Relaxed point defects in NaGa3Ag2Mg2S8 (P-4)

Each is one defect in a periodic cell, named by the atoms that it adds and removes. Nearby atoms may have rearranged, and its site needn't be the most stable one. Unless it was free, the lattice is the bulk crystal's, which may come from another functional.

Mg in place of one Na atom (Ag16Ga24Mg17Na7S64, charge +1), relaxed in r2SCAN:
128
Lattice="0 11.6551 -10.4347 11.6551 0 -10.4347 -11.6551 0 -10.4347" pbc="T T T"
Mg -0.001 11.653 -31.299
Ga 2.883 11.62 -28.688
S 1.544 10.33 -27.383
Mg -2.909 8.724 -26.054
Mg 2.91 8.722 -26.057
Mg 0.001 11.653 -26.043
S 4.524 10.088 -24.761
S 1.287 7.382 -24.748
S -1.307 10.081 -24.75
Ga -0.004 8.738 -23.43
Ga 5.833 8.745 -23.448
Ga -5.843 8.753 -23.434
S 1.469 4.11 -22.201
S -1.489 7.53 -22.178
S 4.368 7.531 -22.175
S -4.352 9.942 -22.179
S 1.487 9.941 -22.181
S 7.32 9.971 -22.182
Na 0.001 5.832 -20.877
Ga -2.919 8.735 -20.862
Ga 2.919 8.734 -20.871
Na -5.819 11.649 -20.859
Ga -2.889 2.885 -20.817
Na 5.828 5.827 -20.803
Ga -8.765 8.77 -20.818
S 1.612 1.379 -19.616
S 4.067 4.283 -19.557
S -4.126 7.287 -19.558
S 1.708 7.3 -19.557
S 7.585 7.374 -19.557
S -1.714 10.172 -19.553
S 4.121 10.168 -19.555
S 10.04 10.276 -19.614
S -1.687 4.337 -19.547
S -7.543 10.188 -19.531
Ga -2.885 0.037 -18.253
Ga -2.914 5.824 -18.279
Ga 2.899 5.813 -18.296
Ag -0.003 8.74 -18.265
Ag 5.821 8.743 -18.26
Ga 2.916 11.653 -18.298
Ag -5.839 2.926 -18.248
Ag 0.011 2.921 -18.24
Ag -5.819 8.731 -18.247
Ag 11.638 8.729 -18.243
S 4.212 1.319 -16.994
S -4.256 4.519 -16.967
S 1.56 4.525 -16.957
S 7.394 4.541 -16.992
S -7.398 7.135 -16.966
S -1.565 7.132 -16.971
S 4.262 7.112 -16.989
S 10.095 7.127 -16.956
S 1.571 10.346 -16.986
S 7.443 10.334 -16.995
S -4.273 10.366 -16.983
S -1.545 1.321 -16.944
Mg 5.803 0.006 -15.669
Mg 5.828 5.826 -15.651
Mg -2.933 8.744 -15.675
Mg 2.928 8.744 -15.681
Mg 5.853 11.647 -15.669
Mg -2.911 2.932 -15.62
Mg 2.908 2.928 -15.619
Mg -5.827 5.827 -15.648
Mg 11.649 5.802 -15.63
Mg 0.007 5.852 -15.63
S -1.323 10.111 -14.351
S -4.526 1.566 -14.325
S 1.305 1.573 -14.313
S 7.126 1.563 -14.342
S 10.335 4.21 -14.305
S -7.135 4.255 -14.331
S -1.288 4.273 -14.315
S 4.542 4.261 -14.31
S -4.521 7.401 -14.329
S 1.317 7.445 -14.302
S 7.111 7.393 -14.309
S 4.526 10.092 -14.344
Ag -2.917 -0.001 -13.061
Ag 2.915 -0.001 -13.061
Ag -8.73 5.837 -13.072
Ag -2.926 5.818 -13.071
Ag 2.91 5.824 -13.063
Ag 8.741 5.831 -13.064
Ag 2.924 11.639 -13.083
Ga -11.621 2.883 -13.041
Ga -5.835 2.912 -13.013
Ga 0.002 2.918 -12.995
Ga 5.841 2.902 -12.998
Ga -0.036 8.775 -13.04
S -1.468 7.543 -11.766
S 10.274 1.611 -11.68
S -7.32 1.683 -11.749
S -1.487 1.711 -11.747
S 4.352 1.709 -11.745
S -4.367 4.123 -11.741
S 1.49 4.121 -11.742
S 7.375 4.068 -11.741
S 4.28 7.585 -11.743
S 1.382 10.043 -11.679
Ga -8.77 2.888 -10.479
Na 5.826 5.827 -10.496
Ga -2.885 8.767 -10.479
Na 0 -0.001 -10.434
Na 5.819 0.004 -10.422
Ga -2.918 2.919 -10.437
Ga 2.921 2.918 -10.427
Na -0.002 5.819 -10.442
S -4.125 1.488 -9.122
S 1.712 1.485 -9.119
S 7.541 1.469 -9.097
S -1.711 4.356 -9.122
S 4.123 4.369 -9.122
S 1.685 7.318 -9.115
Ga -2.919 0.004 -7.864
Ga -2.902 5.844 -7.862
Ag -5.826 2.913 -7.827
Ag -0.001 2.917 -7.831
Ga 2.912 5.834 -7.845
S -1.571 1.308 -6.55
S 4.273 1.288 -6.547
S 1.566 4.522 -6.538
Mg 0 -0.001 -5.256
Mg -2.93 2.908 -5.246
Mg 2.932 2.91 -5.242
S 1.321 1.545 -3.916
Ag -2.926 0.018 -2.646

Ga in place of one Mg atom (Ag16Ga25Mg15Na8S64, charge +1), relaxed in r2SCAN:
128
Lattice="0 11.6551 -10.4347 11.6551 0 -10.4347 -11.6551 0 -10.4347" pbc="T T T"
S 1.457 10.425 -27.373
Mg 0.003 5.822 -26.076
Mg -2.904 8.734 -26.081
Ga -0.001 11.653 -26.085
S 1.314 7.419 -24.781
S 4.532 10.08 -24.781
S -1.227 10.194 -24.794
Ag 2.958 11.643 -23.495
Ga 0.005 2.918 -23.447
Ga 5.832 8.737 -23.444
Ga -5.834 8.752 -23.442
Ga 0.08 8.779 -23.438
S -1.496 7.609 -22.276
S 1.471 4.145 -22.184
S 4.346 7.535 -22.187
S 7.311 9.947 -22.179
S -4.356 9.973 -22.182
S 1.514 9.978 -22.155
Ga -2.885 2.907 -20.855
Ga 2.916 2.941 -20.889
Na -0.03 5.89 -20.912
Ga -2.908 8.769 -20.877
Ga 2.944 8.739 -20.844
Na -5.883 11.617 -20.821
S 1.678 1.508 -19.579
S -1.679 4.361 -19.555
S -4.1 7.305 -19.58
S 1.71 7.309 -19.552
S 9.978 10.146 -19.581
S 4.119 4.345 -19.545
S 7.537 7.308 -19.544
S -7.608 10.159 -19.461
S -1.707 10.173 -19.54
S 4.146 10.187 -19.549
Ga 2.876 0.076 -18.291
Ag 5.827 2.919 -18.253
Ag 0.013 2.96 -18.267
Ga -2.902 5.833 -18.287
Ga 2.918 5.831 -18.283
Ag -5.804 8.727 -18.259
Ag 5.828 8.735 -18.252
Ga 2.918 11.649 -18.28
Ga 8.78 11.577 -18.292
Ag 0.002 8.739 -18.248
S 4.237 1.312 -16.952
S -4.252 4.522 -16.979
S 1.572 4.528 -16.951
S 7.395 4.524 -16.962
S -7.403 7.132 -16.98
S -1.567 7.129 -16.961
S 4.262 7.128 -16.962
S 10.084 7.124 -16.951
S 7.419 10.34 -16.952
S -4.263 10.35 -16.972
S 1.569 10.351 -16.968
S -1.457 1.229 -16.939
Mg -2.92 2.904 -15.653
Mg -5.828 5.827 -15.656
Mg 2.91 8.739 -15.651
Mg -8.734 8.75 -15.653
Mg 5.823 11.653 -15.658
Mg 2.906 2.919 -15.646
Mg -0.002 5.83 -15.642
Mg 5.828 5.825 -15.642
Mg -2.914 8.745 -15.649
S 1.228 1.457 -14.362
S -4.532 1.574 -14.349
S 7.129 1.567 -14.338
S -1.313 4.234 -14.345
S 4.524 4.248 -14.318
S -7.128 4.258 -14.334
S 10.354 4.26 -14.327
S -4.527 7.396 -14.336
S 1.301 7.393 -14.328
S 7.132 7.404 -14.32
S -1.301 10.083 -14.329
S 4.527 10.086 -14.338
Ag -2.962 0.01 -13.065
Ag -8.734 5.829 -13.071
Ag -2.921 5.826 -13.074
Ag 8.727 5.803 -13.073
Ag 2.927 5.851 -13.074
Ag -2.917 11.651 -13.081
Ga -5.833 2.916 -13.009
Ga -0.078 2.872 -13.005
Ga 5.834 2.9 -13.006
Ga -0.004 8.736 -13.013
S 10.17 1.707 -11.76
S 1.496 4.044 -11.842
S -4.344 4.118 -11.755
S 1.485 9.948 -11.761
S -7.309 1.705 -11.742
S -1.515 1.675 -11.722
S 4.357 1.679 -11.745
S 7.31 4.098 -11.721
S -1.47 7.509 -11.75
S 4.347 7.555 -11.722
Na 0.032 5.765 -10.477
Ga -2.916 8.711 -10.455
Na 0 0 -10.4
Na 5.887 0.033 -10.388
Ga -2.944 2.914 -10.41
Ga 2.907 2.884 -10.443
Na -5.825 5.825 -10.432
Na 5.828 5.826 -10.435
Ga 2.885 8.746 -10.422
S -4.145 1.467 -9.113
S 1.706 1.48 -9.104
S -1.709 4.345 -9.12
S 4.099 4.349 -9.147
S 1.68 7.294 -9.12
S 7.608 1.494 -9.024
Ga 2.902 5.82 -7.853
Ga -2.918 0.004 -7.846
Ag -0.004 2.917 -7.813
Ag 5.802 2.929 -7.825
Ga -2.917 5.822 -7.848
Ag -0.016 8.693 -7.835
S -1.569 1.302 -6.535
S 4.264 1.303 -6.538
S 1.568 4.524 -6.527
Mg -5.823 -0.001 -5.223
Mg 0 -0.001 -5.214
Mg -2.909 2.913 -5.216
Mg 2.916 2.908 -5.214
S 1.302 1.571 -3.896
Ag 2.917 0.004 -2.647
Na 0.001 0 -0.035
